Relaxed structures: P42/mnm MgF2(101) on I4/mmm Li2CN2(101)

2 cells of MgF2(101) on 3 of Li2CN2(101), with [11-1] along [1-3-1]; the film is strained by +3.1% and −0.8% in the plane and −0.8% along its normal. The learned potential PET-MAD placed the film on the substrate, for up to three pairs of terminations. DFT then relaxed up to 6 Å on each side of the interface, with the rest of the substrate held and the rest of the film rigid, and the same atoms of each slab alone.

The interface (18 C, 64 F, 36 Li, 32 Mg and 36 N atoms), relaxed in r2SCAN+rVV10:
186
Lattice="5.4528 4.7268 0 -5.4528 4.7268 0 0 0 51.84" pbc="T T F"
Li -1.818 4.276 6.509
Li 1.818 4.276 6.509
Li 0 9.003 6.509
N -3.633 3.525 6.801
N 0.003 3.525 6.801
N 3.638 3.525 6.801
C 0.001 2.38 7.227
C -1.817 7.107 7.227
C 1.818 7.107 7.227
N 0 1.228 7.662
N -1.818 5.955 7.662
N 1.818 5.955 7.662
Li -3.634 5.126 8.063
Li 0.001 5.126 8.063
Li 3.636 5.126 8.063
Li -0.003 1.141 9.723
Li -1.82 5.868 9.723
Li 1.815 5.868 9.723
N -3.637 4.996 10.115
N -0.001 4.996 10.115
N 3.634 4.997 10.115
C -3.636 3.862 10.576
C -0.001 3.862 10.576
C 3.634 3.862 10.576
N 0 2.727 11.036
N -1.818 7.453 11.036
N 1.818 7.453 11.036
Li -1.818 1.848 11.402
Li 1.818 1.848 11.402
Li 0 6.575 11.402
Li 0 2.547 13.08
Li -1.818 7.274 13.08
Li 1.818 7.274 13.08
N -1.818 1.669 13.446
N 1.818 1.669 13.446
N 0 6.396 13.446
C -3.635 5.26 13.919
C 0 5.26 13.919
C 3.635 5.26 13.919
N -3.635 4.124 14.392
N 0 4.124 14.392
N 3.635 4.124 14.392
Li -1.818 3.246 14.758
Li 1.818 3.246 14.758
Li 0 7.973 14.758
Li -3.635 3.945 16.436
Li 0 3.945 16.436
Li 3.635 3.945 16.436
N -1.818 3.067 16.802
N 1.818 3.067 16.802
N 0 7.794 16.802
C -1.818 1.931 17.275
C 1.818 1.931 17.275
C 0 6.658 17.275
N -3.635 5.522 17.748
N 0 5.522 17.748
N 3.635 5.522 17.748
Li -1.818 4.644 18.114
Li 1.818 4.644 18.114
Li 0 9.371 18.114
Li -3.635 5.343 19.791
Li 0 5.343 19.791
Li 3.635 5.343 19.791
N 1.81 4.469 20.141
N 0.007 9.19 20.142
N -1.816 4.482 20.182
C -1.816 3.33 20.61
C 1.804 3.342 20.627
C 0.014 8.067 20.642
N -1.817 2.178 21.033
N 1.802 2.216 21.116
N 0.018 6.947 21.144
Li 0.022 1.296 21.455
Li 1.789 6.029 21.463
Li -1.81 6.103 21.491
Li -1.802 1.928 23.002
Li 1.789 2.117 23.186
Li 0.015 6.889 23.279
N 0.009 1.1 23.489
N 1.824 5.789 23.482
N -1.834 6.098 23.549
C -1.817 4.884 23.78
N -1.797 3.687 24.003
C -5.226 4.814 24.157
C 1.696 4.773 24.155
Li -0.215 2.763 24.625
Li 2.102 7.44 24.667
N 1.583 3.738 24.82
N 0.427 8.519 24.805
Li -2.067 7.299 25.169
F -0.564 2.207 26.326
F 2.132 6.586 26.3
F -3.268 6.342 26.353
F -0.743 6.753 26.402
Mg 1.053 3.129 26.927
Mg 0.745 7.879 26.922
Mg 3.618 5.706 27.122
Mg -1.841 5.426 27.206
F -2.987 4.005 27.75
F 2.613 4.101 27.714
F 5.207 4.651 27.745
F -0.166 4.531 27.759
F 1.055 2.271 28.772
F 0.962 6.978 28.771
F -1.717 1.741 28.882
F -1.727 6.377 28.898
Mg -0.084 0.828 29.537
Mg 2.64 3.175 29.539
Mg -0.083 5.496 29.549
Mg -2.899 3.16 29.557
F -1.242 4.065 30.284
F 4.244 4.083 30.283
F -3.956 4.639 30.29
F 1.528 4.631 30.283
F -0.022 1.726 31.309
F -0.025 6.435 31.311
F -2.761 7.006 31.321
F 2.68 7.001 31.327
Mg -1.148 3.175 32.063
Mg -3.873 5.538 32.065
Mg 1.58 5.538 32.065
Mg -1.148 7.902 32.063
F 0.444 4.094 32.815
F -2.286 4.614 32.817
F 3.167 4.614 32.817
F 0.444 8.821 32.815
F 1.649 1.737 33.818
F -1.084 2.254 33.817
F 1.649 6.464 33.818
F -1.084 6.981 33.817
Mg 0.506 3.175 34.568
Mg -2.219 5.538 34.571
Mg 3.234 5.538 34.571
Mg 0.506 7.902 34.568
F -3.355 4.094 35.32
F 2.098 4.094 35.32
F -0.631 4.614 35.322
F 4.821 4.614 35.322
F 0.57 2.254 36.322
F -2.15 6.464 36.324
F 3.303 6.464 36.324
F 0.57 6.981 36.322
Mg -0.564 0.811 37.076
Mg -3.293 3.175 37.074
Mg 2.16 3.175 37.074
Mg -0.564 5.538 37.076
F -1.7 4.094 37.826
F 3.752 4.094 37.826
F -4.43 4.614 37.828
F 1.023 4.614 37.828
F -0.495 1.737 38.829
F 2.224 2.254 38.828
F -0.495 6.464 38.829
F 2.224 6.981 38.828
Mg -1.638 3.175 39.579
Mg -4.363 5.538 39.582
Mg 1.09 5.538 39.582
Mg -1.638 7.902 39.579
F -0.046 4.094 40.331
F -2.776 4.614 40.333
F 2.677 4.614 40.333
F -0.046 8.821 40.331
F 1.15 1.716 41.354
F -1.577 2.267 41.352
F 1.15 6.442 41.354
F -1.577 6.994 41.352
Mg 0.03 3.152 42.097
Mg -2.696 5.557 42.1
Mg 2.756 5.557 42.1
Mg 0.03 7.879 42.097
F -3.816 4.083 42.783
F 1.636 4.083 42.783
F -1.088 4.625 42.782
F 4.364 4.625 42.782
F 0.128 2.258 43.932
F -2.597 6.452 43.933
F 2.856 6.452 43.933
F 0.128 6.985 43.932
Mg -3.685 3.303 44.569
Mg 1.768 3.303 44.569
Mg -0.956 5.405 44.566
Mg 4.497 5.405 44.566
F -2.16 4.121 45.33
F 3.293 4.121 45.33
F -4.885 4.59 45.332
F 0.568 4.59 45.332

The strained slab of P42/mnm MgF2(101) alone (64 F and 32 Mg atoms), relaxed in r2SCAN+rVV10:
96
Lattice="5.4528 4.7268 0 -5.4528 4.7268 0 0 0 33.6" pbc="T T F"
F -0.659 2.249 7.299
F -3.386 6.493 7.299
F 2.067 6.493 7.3
F -0.659 6.977 7.299
Mg 0.872 3.058 8.049
Mg -1.854 5.684 8.049
Mg 3.599 5.684 8.049
Mg 0.873 7.785 8.049
F -2.934 4.102 8.686
F 2.518 4.102 8.686
F -0.209 4.638 8.687
F 5.245 4.64 8.687
F -1.716 1.73 9.837
F 1.009 2.286 9.838
F -1.717 6.456 9.837
F 1.009 7.012 9.838
Mg -0.102 0.803 10.514
Mg -2.829 3.212 10.514
Mg 2.624 3.211 10.514
Mg -0.102 5.53 10.514
F -1.216 4.088 11.259
F 4.236 4.088 11.259
F -3.943 4.653 11.26
F 1.51 4.653 11.26
F -0.043 1.717 12.294
F -0.043 6.443 12.294
F -2.769 7.023 12.292
F 2.684 7.023 12.292
Mg -1.154 3.189 13.036
Mg -3.878 5.552 13.038
Mg 1.574 5.552 13.038
Mg -1.154 7.916 13.036
F 0.438 4.108 13.788
F -2.291 4.628 13.79
F 3.161 4.628 13.79
F 0.438 8.835 13.788
F 1.643 1.751 14.791
F -1.09 2.268 14.79
F 1.643 6.478 14.791
F -1.09 6.994 14.79
Mg 0.5 3.189 15.541
Mg -2.224 5.552 15.544
Mg 3.229 5.552 15.544
Mg 0.5 7.916 15.541
F -3.36 4.108 16.293
F 2.092 4.108 16.293
F -0.637 4.628 16.295
F 4.816 4.628 16.295
F 0.564 2.268 17.295
F -2.155 6.477 17.297
F 3.297 6.477 17.297
F 0.564 6.994 17.295
Mg -0.57 0.825 18.049
Mg -3.298 3.189 18.047
Mg 2.155 3.189 18.047
Mg -0.57 5.552 18.049
F -1.706 4.108 18.799
F 3.747 4.108 18.799
F -4.436 4.628 18.801
F 1.017 4.628 18.801
F -0.501 1.751 19.802
F 2.219 2.268 19.801
F -0.501 6.477 19.802
F 2.219 6.994 19.801
Mg -1.644 3.189 20.552
Mg -4.368 5.552 20.555
Mg 1.084 5.552 20.555
Mg -1.644 7.916 20.552
F -0.052 4.108 21.304
F -2.781 4.628 21.306
F 2.671 4.628 21.306
F -0.052 8.835 21.304
F 1.145 1.729 22.327
F -1.583 2.281 22.325
F 1.144 6.456 22.327
F -1.583 7.008 22.325
Mg 0.024 3.166 23.07
Mg -2.702 5.571 23.073
Mg 2.751 5.571 23.073
Mg 0.024 7.893 23.07
F -3.822 4.097 23.756
F 1.631 4.097 23.756
F -1.094 4.639 23.755
F 4.359 4.639 23.755
F 0.122 2.272 24.905
F -2.603 6.466 24.905
F 2.85 6.466 24.905
F 0.122 6.999 24.905
Mg -3.691 3.317 25.541
Mg 1.762 3.317 25.541
Mg -0.962 5.418 25.539
Mg 4.491 5.418 25.539
F -2.166 4.135 26.302
F 3.287 4.135 26.302
F -4.89 4.604 26.305
F 0.563 4.604 26.305
